Relaxed surfaces of Y4HgS2 (Cmcm)

Miller indices refer to the conventional cell with roughly a = 4.0 Å, b = 12.9 Å, c = 13.6 Å. A slab's termination, or an adsorbate's site, needn't be the most stable one. Unless it was free, the lattice is the bulk crystal's, which may come from another functional.

A (130) slab (8 Hg, 16 S and 32 Y atoms), relaxed in r2SCAN:
56
Lattice="8.763 0 0 0 13.5922 0 0 0 25.9872" pbc="T T F"
Hg 8.37 10.194 7.75
Y 2.626 10.194 7.969
S 3.359 7.57 8.171
Y 5.969 8.368 8.206
Y 5.969 12.02 8.206
S 3.359 12.818 8.171
S 6.933 0.88 8.749
S 6.933 5.916 8.749
Y 0.789 6.818 8.798
Y 0.789 13.57 8.798
Y 4.291 1.544 9.294
Y 4.291 5.252 9.294
Hg 1.856 3.398 9.463
Y 7.591 3.398 9.627
Hg 5.827 10.194 10.563
Y 0.151 10.194 10.657
Y 3.355 8.386 10.955
Y 3.355 12.002 10.955
S 0.72 7.598 11.328
S 0.72 12.791 11.328
Y 6.838 6.829 11.489
Y 6.838 13.559 11.489
S 4.264 0.804 11.873
S 4.264 5.992 11.873
Y 1.664 1.619 12.053
Y 1.664 5.177 12.053
Y 4.954 3.398 12.392
Hg 7.985 3.398 12.568
Hg 3.067 10.194 13.419
Y 6.099 10.194 13.595
Y 0.626 8.415 13.935
Y 0.626 11.973 13.935
S 6.789 7.6 14.114
S 6.789 12.788 14.114
Y 4.214 0.033 14.498
Y 4.214 6.763 14.498
S 1.57 0.801 14.659
S 1.57 5.995 14.659
Y 7.697 1.59 15.032
Y 7.697 5.206 15.032
Y 2.139 3.398 15.33
Hg 5.226 3.398 15.424
Y 3.462 10.194 16.36
Hg 0.434 10.194 16.524
Y 6.761 8.34 16.693
Y 6.761 12.048 16.693
Y 1.501 0.022 17.189
Y 1.501 6.774 17.189
S 4.12 7.676 17.238
S 4.12 12.712 17.238
S 7.694 0.774 17.816
Y 5.084 1.572 17.781
Y 5.084 5.224 17.781
S 7.694 6.022 17.816
Y 8.427 3.398 18.018
Hg 2.683 3.398 18.237

A (023) slab (12 Hg, 24 S and 48 Y atoms), relaxed in r2SCAN:
84
Lattice="3.9469 0 0 0 47.3456 0 0 0 26.4284" pbc="T T F"
Y 0 23.348 8.051
Y 1.973 26.423 8.11
Y 1.973 46.645 8.089
Y 0 2.561 8.221
Y 0 43.197 8.225
Y 1.973 30.553 8.751
S 0 32.458 8.816
Y 0 6.659 8.934
S 1.973 8.56 9.034
S 0 20.956 9.241
Hg 0 28.299 9.391
Hg 1.973 4.389 9.521
S 0 36.219 9.482
Y 1.973 34.223 9.649
S 1.973 44.4 9.577
S 0 0.314 9.71
S 1.973 24.203 9.673
S 1.973 12.258 9.797
Hg 0 40.492 9.759
Y 0 10.307 9.938
Y 1.973 38.123 9.97
Y 0 14.091 10.246
Hg 1.973 16.431 10.185
Y 0 18.712 10.833
Y 1.973 21.832 10.937
Y 0 45.401 11.14
Y 0 25.282 11.216
Y 1.973 42.24 11.237
Y 1.973 1.365 11.318
Y 0 31.667 11.615
Y 1.973 28.569 11.707
Y 0 4.621 11.845
Y 1.973 7.733 11.812
Y 0 35.877 12.251
Y 1.973 12.046 12.614
S 1.973 37.719 12.612
S 0 13.923 12.947
S 1.973 26.158 12.944
Hg 1.973 33.615 12.908
S 0 2.201 13.076
Hg 0 9.685 13.097
Y 1.973 15.869 13.214
Y 0 39.541 13.214
Hg 0 22.052 13.332
S 0 29.536 13.352
S 1.973 5.579 13.484
S 0 17.814 13.482
Hg 1.973 45.468 13.52
Y 1.973 19.691 13.814
S 1.973 41.363 13.816
Y 0 43.205 14.177
Y 1.973 24.004 14.616
Y 0 27.116 14.584
Y 1.973 3.168 14.721
Y 0 0.07 14.814
Y 1.973 30.372 15.11
Y 0 6.455 15.213
Y 1.973 36.842 15.192
Y 0 33.682 15.289
Y 1.973 9.906 15.492
Y 0 13.025 15.595
Hg 1.973 15.306 16.243
Y 0 17.646 16.182
Y 0 21.43 16.491
Y 1.973 40.96 16.458
S 1.973 19.479 16.631
S 0 31.423 16.718
Hg 0 38.59 16.67
S 1.973 7.535 16.755
Y 1.973 44.859 16.78
Hg 1.973 27.348 16.907
S 1.973 34.683 16.851
S 0 42.864 16.946
Hg 0 3.438 17.038
S 0 10.781 17.188
S 1.973 23.177 17.395
Y 0 25.079 17.495
S 0 46.625 17.613
Y 1.973 1.185 17.678
Y 0 29.176 18.208
Y 0 35.886 18.204
Y 1.973 5.314 18.318
Y 1.973 32.438 18.339
Y 0 8.389 18.377

A (134) slab (10 Hg, 20 S and 40 Y atoms), relaxed in r2SCAN:
70
Lattice="8.763 0 0 1.9033 17.8949 0 0 0 27.2265" pbc="T T F"
Y 4.127 0.07 7.906
Hg 7.081 0.328 7.913
S 5.018 11.571 8.487
Y 8.927 15.137 8.496
Y 0.875 1.69 8.733
S 3.508 2.56 8.697
Y 6.099 3.297 9.396
S 8.722 4.169 9.388
Y 2.714 12.383 9.51
S 8.784 12.638 9.702
Y 3.405 16.166 9.926
Y 2.577 4.727 9.983
Y 5.068 9.365 9.953
Hg 6.494 16.021 10.009
Y 6.195 13.01 10.457
Hg 4.998 6.389 10.61
S 2.525 9.925 10.618
Y 7.961 6.379 10.834
Y 8.897 17.729 10.837
S 0.842 0.594 11.159
Y 3.434 1.432 11.365
Y 8.784 10.52 11.553
S 6.066 2.183 11.797
Y 8.712 2.988 12.026
S 6.08 10.725 12.04
Y 9.458 14.285 11.97
Y 2.559 7.626 12.13
Hg 3.767 14.089 12.123
S 8.722 8.063 12.845
Y 3.511 11.111 12.916
Hg 2.448 4.596 12.989
Y 5.501 4.566 12.997
Y 6.172 15.787 12.97
S 8.79 16.581 13.327
Y 6.096 8.431 13.613
Y 2.667 17.379 13.613
S 3.403 0.282 13.899
Y 6.692 12.297 14.23
Hg 9.744 12.267 14.237
Y 6.021 1.076 14.256
Y 8.682 5.752 14.311
S 3.471 8.8 14.382
Hg 8.426 2.774 15.103
Y 9.634 9.236 15.097
S 6.113 6.137 15.187
Y 3.481 13.875 15.201
Y 2.735 2.577 15.257
S 6.127 14.68 15.429
Y 3.409 6.342 15.674
Y 8.759 15.431 15.861
S 2.588 16.268 16.068
Y 4.232 10.484 16.392
Y 5.2 17.028 16.389
S 0.905 6.938 16.608
Hg 7.194 10.474 16.616
Y 5.998 3.853 16.769
Hg 5.699 0.842 17.218
Y 9.616 12.135 17.243
Y 8.787 0.697 17.3
Y 7.125 7.498 17.274
S 3.408 4.224 17.525
Y 0.716 4.48 17.716
S 3.471 12.694 17.838
Y 6.094 13.566 17.831
S 8.685 14.303 18.53
Y 2.555 15.173 18.493
Y 3.266 1.726 18.73
S 7.175 5.292 18.739
Hg 5.112 16.534 19.313
Y 8.065 16.793 19.321

A (023) slab (6 Hg, 12 S and 24 Y atoms), relaxed in r2SCAN with the first 14 atoms held:
42
Lattice="3.9469 0 0 1.9735 23.6728 0 0 0 26.029" pbc="T T F"
Y 1.973 1.387 11.359
Y 3.947 4.754 11.759
Y 1.973 7.93 11.797
Y 1.973 12.102 12.534
S 3.947 13.982 12.867
S 3.947 2.357 13.015
Hg 3.947 9.814 13.119
Y 1.973 15.869 13.214
Hg 3.947 21.923 13.31
S 1.973 5.708 13.413
S 3.947 17.755 13.561
Y 1.973 19.636 13.894
Y 3.947 0.135 14.631
Y 1.973 3.31 14.669
Y 3.947 23.145 8.027
Y 1.973 19.439 8.117
Y 3.947 2.68 8.195
Y 3.947 6.821 8.897
S 1.973 8.714 8.998
S 3.947 20.775 9.334
Hg 1.973 4.539 9.449
S 3.947 0.429 9.669
S 1.973 12.432 9.743
Hg 1.973 16.702 9.711
Y 3.947 10.463 9.875
Y 3.947 14.301 10.186
Y 1.973 21.762 10.932
Y 3.947 18.58 11.004
Y 3.947 6.563 15.166
Y 1.973 9.979 15.486
Y 3.947 13.05 15.521
Hg 1.973 15.268 16.238
Y 3.947 17.576 16.244
Y 3.947 21.317 16.548
S 1.973 7.609 16.731
S 1.973 19.385 16.717
Hg 3.947 3.542 16.978
S 3.947 10.862 17.17
S 1.973 23.057 17.439
Y 1.973 1.27 17.547
Y 1.973 5.389 18.283
Y 3.947 8.466 18.346

A (012) slab (8 Hg, 16 S and 32 Y atoms), relaxed in r2SCAN:
56
Lattice="3.9469 0 0 0 29.1989 0 0 0 27.2986" pbc="T T F"
S 0 3.866 7.703
Y 0 14.797 8.843
S 1.973 20.832 8.779
Y 1.973 4.981 9.042
Y 0 18.938 8.953
S 1.973 24.603 8.98
Y 1.973 11.587 9.124
Hg 1.973 28.785 9.068
Y 0 26.473 9.225
Y 0 8.239 9.426
Y 0 22.695 9.419
Y 0 1.935 9.487
Hg 1.973 16.779 9.877
S 0 12.764 10.626
S 1.973 9.464 10.819
Hg 0 5.476 11.472
Y 1.973 20.428 11.644
Y 1.973 24.731 11.79
S 0 26.642 11.916
Y 1.973 14.021 12.077
Y 0 17.377 12.132
Y 1.973 28.59 12.114
S 0 1.342 12.247
Y 1.973 3.279 12.323
Y 0 10.653 12.274
Y 1.973 7.475 12.7
Hg 0 22.511 12.7
S 1.973 18.552 13.636
S 0 15.146 13.663
Hg 1.973 11.187 14.599
Y 0 26.223 14.599
Y 0 1.22 14.975
Y 1.973 23.045 15.025
S 1.973 3.157 15.052
Y 0 5.108 15.185
Y 1.973 16.322 15.167
Y 0 19.677 15.222
S 1.973 7.056 15.383
Y 0 8.967 15.508
Y 0 13.27 15.654
Hg 1.973 28.222 15.827
S 0 24.234 16.479
S 1.973 20.934 16.672
Hg 0 16.919 17.421
Y 1.973 2.565 17.811
Y 1.973 11.004 17.88
Y 1.973 25.459 17.873
Y 1.973 7.225 18.073
Hg 0 4.913 18.23
Y 0 22.111 18.175
S 0 9.095 18.319
Y 1.973 14.76 18.346
Y 0 28.717 18.257
S 0 12.866 18.519
Y 1.973 18.901 18.456
S 1.973 0.633 19.596

A (131) slab (8 Hg, 16 S and 32 Y atoms), relaxed in r2SCAN with the first 17 atoms held:
56
Lattice="8.763 0 0 2.6666 13.9002 0 0 0 26.3907" pbc="T T F"
Y 3.325 9.402 11.278
S 9.479 10.131 11.726
Y 6.86 10.854 12.164
S 4.24 11.578 12.602
Y 10.394 12.307 13.05
Hg 3.125 7.127 13.341
Y 9.421 5.288 13.373
Y 6.155 7.106 13.439
S 6.812 4.439 13.483
Y 4.193 3.6 13.587
Y 2.231 0.093 13.734
S 1.574 2.76 13.69
Hg 5.261 0.072 13.832
Y 7.728 1.912 13.8
Y 9.421 8.793 14.123
S 6.812 9.522 14.572
Y 4.193 10.245 15.009
S 3.376 5.655 7.638
Hg 8.391 8.331 7.725
S 6.924 3.968 7.783
Y 5.977 6.462 7.816
Y 2.635 8.251 7.955
Y 9.537 4.854 8.084
Hg 1.824 1.529 8.215
Y 7.63 1.439 8.265
Y 4.319 3.193 8.252
Y 5.955 9.975 8.503
S 3.353 10.749 8.737
Y 9.516 11.36 9.39
S 6.912 12.161 9.669
Y 4.303 12.882 10.142
Y 3.362 5.885 10.533
Hg 5.809 7.759 10.497
Y 8.886 7.714 10.575
Y 6.852 4.206 10.704
S 9.485 5.063 10.707
Y 4.919 0.668 10.784
S 4.265 3.349 10.906
Hg 7.975 0.662 11.037
Y 1.64 2.535 10.971
S 10.322 10.99 15.413
Y 7.705 11.671 15.946
Y 6.821 4.637 16.136
Y 3.505 6.518 16.201
Y 1.574 2.923 16.311
Hg 9.238 6.506 16.291
Y 5.112 1.378 16.522
S 4.174 3.883 16.494
Y 11.119 13.375 16.487
S 7.734 2.123 16.711
Hg 5.339 13.588 16.665
Y 6.777 8.236 16.9
S 4.168 8.822 17.545
Y 10.275 9.597 17.649
S 7.714 10.274 18.39
Y 5.156 11.197 18.363

A (116) slab (12 Hg, 24 S and 48 Y atoms), relaxed in r2SCAN:
84
Lattice="6.7553 0 0 0.1629 26.414 0 0 0 27.1875" pbc="T T F"
Y 2.278 24.777 7.793
Hg 1.398 1.401 8.092
S 3.312 22.256 8.124
S 5.788 5.179 8.612
S 3.364 8.371 8.581
Y 5.416 0.158 8.698
Y 3.681 3.458 8.758
Y 5.523 9.994 8.79
Y 1.141 6.882 9.068
Y 3.496 13.184 9.131
Y 4.476 20.025 9.228
S 5.541 17.5 9.297
Hg 0.721 12.218 9.445
Y 1.228 21.629 9.752
Y 6.709 15.095 9.897
S 2.21 19.123 10.144
Hg 0.441 24.557 10.092
S 2.381 5.043 10.529
Y 4.536 6.723 10.456
Y 4.308 23.511 10.464
S 4.654 1.883 10.637
Y 0.117 3.519 10.566
Y 2.398 0.285 10.664
Y 2.522 10.011 10.667
Y 3.42 16.807 10.941
S 4.546 14.311 11.32
Hg 6.569 8.859 11.393
Y 6.765 18.405 11.601
Y 5.588 11.803 11.77
Hg 5.9 21.346 11.95
S 1.117 15.957 12.162
S 1.146 1.855 12.524
Y 3.41 3.422 12.478
Y 5.65 0.255 12.563
Y 3.107 20.232 12.613
S 3.552 25.053 12.64
Y 1.513 6.581 12.692
Y 2.317 13.541 12.699
Y 1.291 23.459 12.743
S 3.362 11.017 13.139
Hg 5.425 5.634 13.226
Y 4.493 8.568 13.606
Y 5.722 15.131 13.581
S 0.098 12.681 14.048
Hg 4.789 18.064 13.961
Y 2.168 0.239 14.444
Y 1.143 10.157 14.488
Y 1.946 17.117 14.495
S 6.825 25.059 14.548
Y 0.352 3.467 14.574
Y 4.565 23.444 14.624
Y 6.804 20.276 14.71
S 2.313 21.844 14.663
S 2.342 7.742 15.026
Hg 4.314 2.352 15.237
Y 4.626 11.896 15.417
Y 3.449 5.293 15.586
Hg 3.645 14.84 15.794
S 5.668 9.387 15.868
Y 6.794 6.891 16.246
Y 0.937 13.688 16.521
Y 1.061 23.414 16.524
Y 3.342 20.179 16.621
S 5.561 21.816 16.55
Y 5.906 0.188 16.723
Y 5.678 16.976 16.732
S 1.078 18.655 16.658
S 1.249 4.575 17.043
Hg 3.181 25.556 17.095
Y 3.505 8.603 17.29
Y 2.231 2.07 17.436
Hg 2.738 11.48 17.743
S 4.674 6.198 17.891
Y 5.739 3.673 17.96
Y 6.719 10.515 18.057
Y 2.318 16.817 18.12
Y 4.691 13.705 18.398
Y 6.533 20.241 18.43
Y 4.799 23.54 18.49
S 0.095 15.328 18.607
S 4.426 18.52 18.576
S 0.148 1.443 19.064
Hg 2.061 22.298 19.095
Y 1.344 25.336 19.395

A (012) slab (8 Hg, 16 S and 32 Y atoms), relaxed in r2SCAN with the first 25 atoms held:
56
Lattice="3.9469 0 0 0 29.1989 0 0 0 26.516" pbc="T T F"
Hg 1.973 28.889 11.502
Y 0 14.817 11.78
Y 0 19.049 11.981
Y 1.973 11.662 12.145
S 1.973 20.956 12.072
Y 1.973 4.882 12.208
Y 0 8.272 12.177
Y 0 22.872 12.177
S 1.973 24.787 12.281
Y 0 26.695 12.373
Y 0 1.727 12.574
Hg 1.973 16.854 12.851
S 1.973 9.444 13.696
S 0 12.818 13.665
Hg 0 5.408 14.51
Y 1.973 20.535 14.787
Y 1.973 24.767 14.988
S 0 26.674 15.08
Y 0 10.6 15.216
Y 1.973 13.99 15.184
Y 0 17.38 15.153
Y 1.973 28.59 15.184
S 0 1.306 15.289
Y 1.973 3.214 15.38
Y 1.973 7.445 15.581
S 0 1.592 7.746
S 1.973 27.137 7.713
Y 1.973 9.128 8.891
S 0 15.184 8.898
Y 0 28.408 8.91
Y 1.973 13.302 9.039
Y 0 5.98 9.104
Hg 0 23.02 9.116
Y 1.973 2.523 9.184
S 0 18.914 9.157
Y 1.973 20.754 9.373
Y 1.973 17.023 9.562
Y 1.973 25.316 9.552
Hg 0 11.117 9.897
S 0 3.76 10.709
S 1.973 7.072 10.665
Hg 0 22.599 15.898
S 0 15.2 16.704
S 1.973 18.537 16.65
Hg 1.973 11.138 17.474
Y 0 5.206 17.802
Y 0 26.046 17.792
Y 0 1.432 17.986
Y 0 19.848 18.02
S 1.973 3.293 18.203
Y 1.973 16.339 18.236
Y 1.973 22.933 18.24
Y 0 8.942 18.321
Hg 1.973 28.311 18.273
S 1.973 7.052 18.457
Y 0 13.146 18.465

A (045) slab (10 Hg, 20 S and 40 Y atoms), relaxed in r2SCAN with the first 30 atoms held:
70
Lattice="3.9469 0 0 1.9735 42.2193 0 0 0 27.0545" pbc="T T F"
S 3.947 1.387 11.433
Hg 3.947 39.49 11.366
Y 1.973 37.16 11.747
Y 1.973 11.137 11.81
Y 3.947 24.148 11.778
S 1.973 4.69 12.124
Hg 3.947 8.807 12.191
S 3.947 12.98 12.307
Y 1.973 27.467 12.472
Y 1.973 14.829 12.818
Y 3.947 30.627 12.789
Y 1.973 41.251 12.848
Y 1.973 2.192 13.165
S 3.947 16.679 13.33
Hg 3.947 20.852 13.446
S 1.973 24.968 13.513
Y 1.973 18.522 13.827
Y 3.947 5.51 13.858
Y 3.947 34.718 13.89
S 3.947 28.272 14.204
Hg 1.973 32.388 14.271
S 1.973 36.561 14.387
Y 1.973 8.829 14.552
Y 3.947 11.989 14.869
Y 1.973 22.613 14.928
Y 3.947 38.411 14.898
Y 3.947 25.773 15.245
S 1.973 40.26 15.41
Hg 3.947 2.214 15.526
S 1.973 6.33 15.593
Y 3.947 6.088 7.735
S 1.973 7.956 7.979
Hg 1.973 3.531 8.142
Y 3.947 22.644 8.381
Y 1.973 25.704 8.752
Y 3.947 9.651 9
S 1.973 11.594 9.016
S 3.947 20.141 9.307
Y 3.947 13.365 9.635
Y 1.973 29.791 9.802
Y 1.973 0.477 9.899
Hg 1.973 15.659 9.861
S 1.973 23.342 10.07
S 3.947 31.674 10.074
Hg 3.947 27.474 10.157
Y 3.947 3.867 10.373
Y 1.973 7.003 10.697
Y 3.947 17.816 10.762
Y 1.973 20.861 11.068
Y 1.973 33.349 11.1
S 3.947 35.316 11.141
Y 3.947 42.113 15.829
Y 3.947 16.112 15.976
Y 1.973 28.993 16.02
S 3.947 9.622 16.24
Hg 1.973 13.666 16.378
S 1.973 17.94 16.574
Y 3.947 19.914 16.617
Y 3.947 32.373 16.645
Y 1.973 35.381 16.834
Y 1.973 3.969 16.906
Y 3.947 7.156 17.342
S 1.973 21.579 17.65
Hg 1.973 25.779 17.572
Y 1.973 10.736 17.663
S 3.947 29.897 17.671
Y 3.947 23.456 17.927
S 1.973 33.144 18.403
Y 3.947 27.541 19.003
Y 1.973 30.619 19.347

A (045) slab (10 Hg, 20 S and 40 Y atoms), relaxed in r2SCAN with the first 30 atoms held:
70
Lattice="3.9469 0 0 1.9735 42.2193 0 0 0 27.0859" pbc="T T F"
Hg 1.973 15.909 11.397
S 3.947 20.025 11.465
Y 1.973 0.567 11.81
Y 3.947 13.579 11.778
Y 1.973 29.775 11.841
S 1.973 23.329 12.155
Hg 3.947 27.445 12.223
S 3.947 31.618 12.338
Y 3.947 3.886 12.504
Y 1.973 7.046 12.821
Y 1.973 33.467 12.85
Y 3.947 17.67 12.879
Y 1.973 20.83 13.196
S 3.947 35.317 13.361
S 3.947 1.387 13.544
Hg 3.947 39.49 13.477
Y 1.973 11.137 13.921
Y 3.947 24.148 13.89
Y 1.973 37.16 13.858
S 1.973 4.69 14.235
Hg 3.947 8.807 14.303
S 3.947 12.98 14.418
Y 1.973 27.467 14.584
Y 1.973 14.829 14.93
Y 3.947 30.627 14.901
Y 1.973 41.251 14.959
Y 1.973 2.192 15.276
S 3.947 16.679 15.441
Hg 3.947 20.852 15.557
S 1.973 24.968 15.624
Y 3.947 24.776 7.777
S 1.973 26.649 8.02
Y 1.973 37.463 8.091
Hg 1.973 22.216 8.154
Y 3.947 41.176 8.322
Y 3.947 2.136 8.771
Y 3.947 28.348 9.039
S 1.973 30.324 9.087
Hg 1.973 34.591 9.446
S 3.947 38.697 9.413
Y 3.947 32.151 9.694
Y 3.947 6.204 9.835
Y 1.973 19.115 9.93
S 1.973 41.983 10.043
S 1.973 8.089 10.106
Hg 1.973 3.882 10.182
Y 3.947 22.507 10.397
Y 1.973 25.649 10.725
Y 3.947 36.362 10.887
Y 3.947 9.764 11.13
Y 1.973 39.539 11.093
S 1.973 11.733 11.174
Hg 1.973 32.711 15.841
Y 1.973 18.532 15.862
Y 3.947 5.426 16.049
Y 3.947 34.96 16.04
S 3.947 28.216 16.329
Y 1.973 8.806 16.677
S 1.973 36.713 16.657
Y 3.947 38.638 16.657
Y 3.947 11.814 16.868
Y 1.973 22.624 16.953
Y 3.947 25.715 17.295
Hg 3.947 2.262 17.602
S 1.973 6.331 17.702
S 1.973 40.289 17.703
Y 3.947 42.16 17.971
S 3.947 9.58 18.435
Y 1.973 3.991 19.062
Y 3.947 7.058 19.38

A (011) slab (6 Hg, 12 S and 24 Y atoms), relaxed in r2SCAN with the first 20 atoms held:
42
Lattice="3.9469 0 0 0 18.7538 0 0 0 29.7017" pbc="T T F"
S 1.973 3.354 11.929
Y 0 16.404 12.021
Y 1.973 9.796 12.332
Hg 0 7.438 12.453
Y 1.973 0.756 12.687
S 0 11.573 13.031
Y 0 3.977 13.744
Y 1.973 13.354 13.744
S 0 15.135 14.458
Y 1.973 7.198 14.802
Hg 0 0.516 15.036
Y 1.973 16.912 15.156
Y 0 10.303 15.467
S 1.973 4.599 15.559
S 0 7.806 16.612
Y 1.973 2.102 16.704
Y 0 14.247 17.015
Hg 1.973 11.889 17.136
Y 0 5.207 17.369
S 1.973 16.024 17.713
Y 0 5.313 7.745
Hg 1.973 2.746 7.833
S 1.973 7.156 8.204
Y 1.973 18.235 9.256
Y 0 8.731 9.405
S 1.973 10.714 9.687
Y 0 2.738 10.098
Hg 1.973 15.063 10.202
Y 0 12.496 10.48
Y 1.973 5.834 10.766
S 0 0.152 10.917
Y 0 17.948 18.192
Y 1.973 8.313 18.483
S 1.973 0.772 19.318
Y 0 11.588 19.475
Hg 1.973 4.963 19.679
Y 0 2.616 19.792
Y 1.973 14.514 19.997
S 0 9.017 20.232
Y 0 6.538 21.31
S 1.973 12.157 21.312
Y 1.973 9.548 21.981
